Relaxed point defects in MnAlSiO5 (Pnnm)

Each is one defect in a periodic cell, named by the atoms that it adds and removes. Nearby atoms may have rearranged, and its site needn't be the most stable one. Unless it was free, the lattice is the bulk crystal's, which may come from another functional.

One interstitial H atom (Al8HMn8O40Si8, net moment 1 μB), relaxed in r2SCAN with the lattice free:
65
Lattice="-8.0218 0.0249 -5.664 8.02 -0.0236 -5.6614 0.0236 -8.1213 -5.6617" pbc="T T T"
O 0.621 -7.02 -14.163
Si 2 -6.153 -14.159
O 2.05 -5.248 -12.814
O -1.953 -6.979 -12.703
Si -2.028 -6.057 -11.366
O -3.417 -5.223 -11.416
O 0.616 -7.01 -11.334
Al 1.001 -5.181 -11.332
O 4.617 -5.197 -11.327
O -0.836 -4.904 -11.333
O 0.846 -3.251 -11.325
Al -0.994 -2.978 -11.326
Si 2 -2.071 -11.319
O -0.589 -1.141 -11.322
O -1.983 -6.955 -10.003
O 6.043 -6.964 -9.973
O 1.989 -1.164 -9.974
Mn -0.016 -0.005 -9.958
Mn 4.004 -4.087 -9.867
Mn -4.18 -4.034 -9.92
O 2.021 -5.256 -9.85
O -6.019 -5.212 -9.84
O -1.991 -2.926 -9.823
O 3.177 -7.321 -8.491
O -4.782 -7.22 -8.516
Al -2.95 -7.09 -8.492
O 0.604 -7.017 -8.5
Al 5.014 -7.037 -8.499
Si 2.008 -6.157 -8.5
O 4.603 -5.213 -8.511
H -2.234 -4.788 -8.511
O 3.414 -2.955 -8.515
Si -2.007 -1.974 -8.511
Al -5.019 -1.105 -8.48
O -0.608 -1.114 -8.504
Al 3.012 -1.133 -8.503
O -3.176 -0.818 -8.525
O -3.114 -5.184 -8.411
O -4.624 -2.896 -8.357
O 2.006 -5.248 -7.16
O -2.003 -2.893 -7.163
O 6.035 -2.924 -7.161
Mn 4.022 -4.077 -7.139
Mn -4.02 -4.001 -7.069
O 1.955 -1.123 -7.051
O -1.968 -7.005 -6.982
O -6.051 -1.126 -6.991
Mn -0.017 -0.003 -7.043
O 3.435 -2.856 -5.813
O 0.599 -7.003 -5.66
Si -2.01 -6.054 -5.664
Al 0.994 -5.172 -5.683
O -0.838 -4.888 -5.701
O 0.859 -3.238 -5.694
Al -0.975 -2.956 -5.675
Si 2.026 -2.056 -5.719
O -0.588 -1.131 -5.669
O -4.616 -2.911 -5.631
O 2.012 -1.203 -4.332
Mn 0.008 -0.011 -4.302
O -1.997 -2.894 -4.193
Si -1.982 -2.001 -2.842
O -0.601 -1.113 -2.842
O -3.171 -0.842 -2.839
Mn 0.004 -0.017 -1.37
